Relaxed structures: Pbca HfO2(001) on Pcca BiGaO3(100)

1 cell of HfO2(001) on 1 of BiGaO3(100), with [100] along [010]; the film is strained by +2.1% and −0.9% in the plane and −0.2% along its normal. The learned potential PET-MAD placed the film on the substrate, for up to three pairs of terminations. DFT then relaxed up to 6 Å on each side of the interface, with the rest of the substrate held and the rest of the film rigid, and the same atoms of each slab alone.

The interface (14 Bi, 14 Ga, 28 Hf and 98 O atoms), relaxed in r2SCAN+rVV10:
154
Lattice="5.1431 0 0 0 9.8779 0 0 0 50.4" pbc="T T F"
O 3.679 4.163 6.863
O 3.116 6.975 6.97
O 1.654 9.649 6.985
Bi 4.786 5.827 7.315
Bi 0.261 1.045 7.748
Ga 2.668 8.46 7.886
Ga 2.75 3.908 8.389
O 4.213 9.347 8.498
O 0.973 4.083 8.566
O 3.402 2.423 9.261
O 3.691 5.306 9.469
O 1.954 7.8 9.492
O 1.083 0.722 9.743
Bi 0.042 3.749 10.541
Ga 2.566 6.405 10.548
Bi 0.038 8.764 10.48
Ga 2.596 1.407 10.576
O 1.085 5.54 11.232
O 3.913 0.478 11.424
O 1.838 2.521 11.873
O 3.322 7.296 11.993
O 3.956 4.435 12.398
O 1.187 9.374 12.398
Bi 0 1.125 13.239
Ga 2.572 3.549 13.239
Bi 0 6.064 13.239
Ga 2.572 8.488 13.239
O 1.187 4.435 14.08
O 3.956 9.374 14.08
O 3.289 2.47 14.592
O 1.854 7.408 14.592
O 1.187 0.504 15.105
O 3.956 5.443 15.105
Ga 2.572 1.39 15.946
Bi 0 3.814 15.946
Ga 2.572 6.329 15.946
Bi 0 8.753 15.946
O 3.956 0.504 16.787
O 1.187 5.443 16.787
O 1.854 2.47 17.299
O 3.289 7.408 17.299
O 3.956 4.435 17.811
O 1.187 9.374 17.811
Bi 0 1.125 18.652
Ga 2.572 3.549 18.652
Bi 0 6.064 18.652
Ga 2.572 8.488 18.652
O 1.187 4.435 19.494
O 3.956 9.374 19.494
O 1.858 7.279 19.884
O 3.275 2.559 20.116
O 1.093 0.686 20.612
O 4.093 5.492 20.593
Bi 5.125 3.78 21.343
Ga 2.6 6.335 21.292
Bi 5.101 8.762 21.383
Ga 2.53 1.461 21.455
O 3.785 0.394 22.293
O 1.503 5.213 22.299
O 3.297 7.684 22.357
O 1.904 2.427 22.959
O 4.061 4.344 23.215
O 0.998 9.239 23.333
Ga 2.308 4.095 23.687
Ga 2.639 8.626 23.899
Bi 5.062 1.177 24.121
Bi 4.924 6.187 24.218
O 2.847 7.009 24.764
O 1.314 4.569 25.205
O 3.67 9.632 25.199
O 3.951 5.052 25.727
O 1.065 0.308 25.758
O 4.087 2.304 25.994
O 0.616 7.183 26.122
Hf 2.431 6.149 26.586
Hf 2.584 1.153 26.753
Hf 5.022 3.835 26.948
Hf 5.071 8.812 26.971
O 1.725 2.835 27.409
O 3.162 7.844 27.437
O 3.795 0.245 28.149
O 1.152 5.185 28.099
O 3.711 5.167 28.118
O 1.229 0.209 28.171
O 4.341 2.825 28.692
O 0.545 7.798 28.742
Hf 2.465 3.832 29.194
Hf 2.456 8.724 29.239
Hf 5.095 1.158 29.612
Hf 4.994 6.078 29.574
O 1.833 2.086 30.069
O 3.091 6.995 30.071
O 1.15 4.709 30.617
O 3.778 9.647 30.632
O 3.719 4.676 30.783
O 1.21 9.632 30.805
O 4.41 2.074 31.363
O 0.517 7.01 31.365
Hf 2.494 1.132 31.83
Hf 2.435 6.069 31.83
Hf 5.068 3.801 32.202
Hf 5.005 8.74 32.203
O 1.841 2.863 32.669
O 3.088 7.802 32.669
O 1.165 0.231 33.254
O 3.764 5.169 33.254
O 3.736 0.231 33.381
O 1.193 5.168 33.383
O 4.411 2.862 33.966
O 0.517 7.802 33.967
Hf 2.497 3.802 34.434
Hf 2.433 8.743 34.434
Hf 5.065 1.133 34.804
Hf 5.006 6.071 34.804
O 1.839 2.072 35.271
O 3.088 7.011 35.271
O 1.169 4.705 35.856
O 3.762 9.643 35.856
O 3.741 4.705 35.984
O 1.19 9.645 35.984
O 4.41 2.074 36.567
O 0.517 7.01 36.569
Hf 2.494 1.132 37.035
Hf 2.435 6.069 37.035
Hf 5.068 3.801 37.407
Hf 5.005 8.74 37.407
O 1.841 2.863 37.873
O 3.088 7.802 37.873
O 1.124 0.263 38.439
O 3.806 5.201 38.439
O 3.703 0.212 38.613
O 1.227 5.15 38.614
O 4.335 2.843 39.157
O 0.594 7.784 39.158
Hf 2.503 3.806 39.654
Hf 2.429 8.746 39.654
Hf 4.944 1.125 40.039
Hf 5.131 6.064 40.04
O 1.589 2.178 40.553
O 3.341 7.115 40.553
O 3.829 4.733 41.005
O 1.106 9.675 41.006
O 1.27 4.754 41.175
O 3.666 9.691 41.174
O 4.112 2.076 41.901
O 0.819 7.014 41.905
Hf 2.162 1.201 42.303
Hf 2.771 6.139 42.301
Hf 5.041 3.742 42.477
Hf 5.034 8.682 42.48
O 1.462 2.778 43.241
O 3.469 7.719 43.238
O 3.851 4.903 43.5
O 1.08 9.845 43.502

The strained slab of Pbca HfO2(001) alone (28 Hf and 56 O atoms), relaxed in r2SCAN+rVV10:
84
Lattice="5.1431 0 0 0 9.8779 0 0 0 32" pbc="T T F"
O 1.291 0.005 7.122
O 3.61 4.944 7.121
O 4.037 2.127 7.406
O 0.864 7.066 7.407
Hf 2.457 1.18 8.146
Hf 2.445 6.119 8.146
Hf 4.719 3.723 8.312
Hf 0.182 8.662 8.313
O 1.535 2.853 8.716
O 3.366 7.791 8.717
O 3.828 0.169 9.461
O 1.074 5.109 9.462
O 1.247 0.19 9.612
O 3.655 5.129 9.612
O 4.155 2.749 10.072
O 0.745 7.689 10.074
Hf 2.36 3.8 10.587
Hf 2.542 8.739 10.588
Hf 5.057 1.117 10.963
Hf 4.987 6.056 10.964
O 1.758 2.074 11.457
O 3.141 7.012 11.457
O 1.115 4.706 12.009
O 3.786 9.646 12.009
O 3.679 4.654 12.181
O 1.222 9.594 12.181
O 4.396 2.06 12.744
O 0.503 6.996 12.746
Hf 2.479 1.119 13.212
Hf 2.421 6.056 13.212
Hf 5.054 3.788 13.584
Hf 4.991 8.727 13.584
O 1.826 2.849 14.05
O 3.074 7.788 14.05
O 1.15 0.217 14.636
O 3.75 5.155 14.635
O 3.722 0.217 14.763
O 1.178 5.154 14.764
O 4.397 2.848 15.347
O 0.503 7.789 15.349
Hf 2.482 3.788 15.816
Hf 2.419 8.729 15.816
Hf 5.051 1.119 16.186
Hf 4.992 6.058 16.185
O 1.824 2.058 16.653
O 3.074 6.997 16.652
O 1.154 4.691 17.238
O 3.748 9.63 17.238
O 3.727 4.691 17.365
O 1.176 9.631 17.365
O 4.396 2.06 17.949
O 0.503 6.996 17.951
Hf 2.479 1.119 18.416
Hf 2.421 6.056 18.416
Hf 5.054 3.788 18.788
Hf 4.991 8.727 18.789
O 1.826 2.849 19.255
O 3.074 7.788 19.255
O 1.11 0.249 19.821
O 3.792 5.187 19.82
O 3.689 0.198 19.994
O 1.212 5.136 19.996
O 4.321 2.829 20.538
O 0.58 7.77 20.54
Hf 2.489 3.793 21.035
Hf 2.414 8.732 21.035
Hf 4.929 1.111 21.42
Hf 5.117 6.05 21.422
O 1.575 2.164 21.934
O 3.326 7.102 21.934
O 3.815 4.719 22.386
O 1.091 9.661 22.387
O 1.255 4.74 22.557
O 3.652 9.677 22.555
O 4.097 2.062 23.282
O 0.804 7 23.286
Hf 2.147 1.188 23.684
Hf 2.756 6.125 23.682
Hf 5.027 3.728 23.859
Hf 5.02 8.668 23.861
O 1.447 2.765 24.622
O 3.454 7.705 24.619
O 3.837 4.889 24.881
O 1.066 9.831 24.883
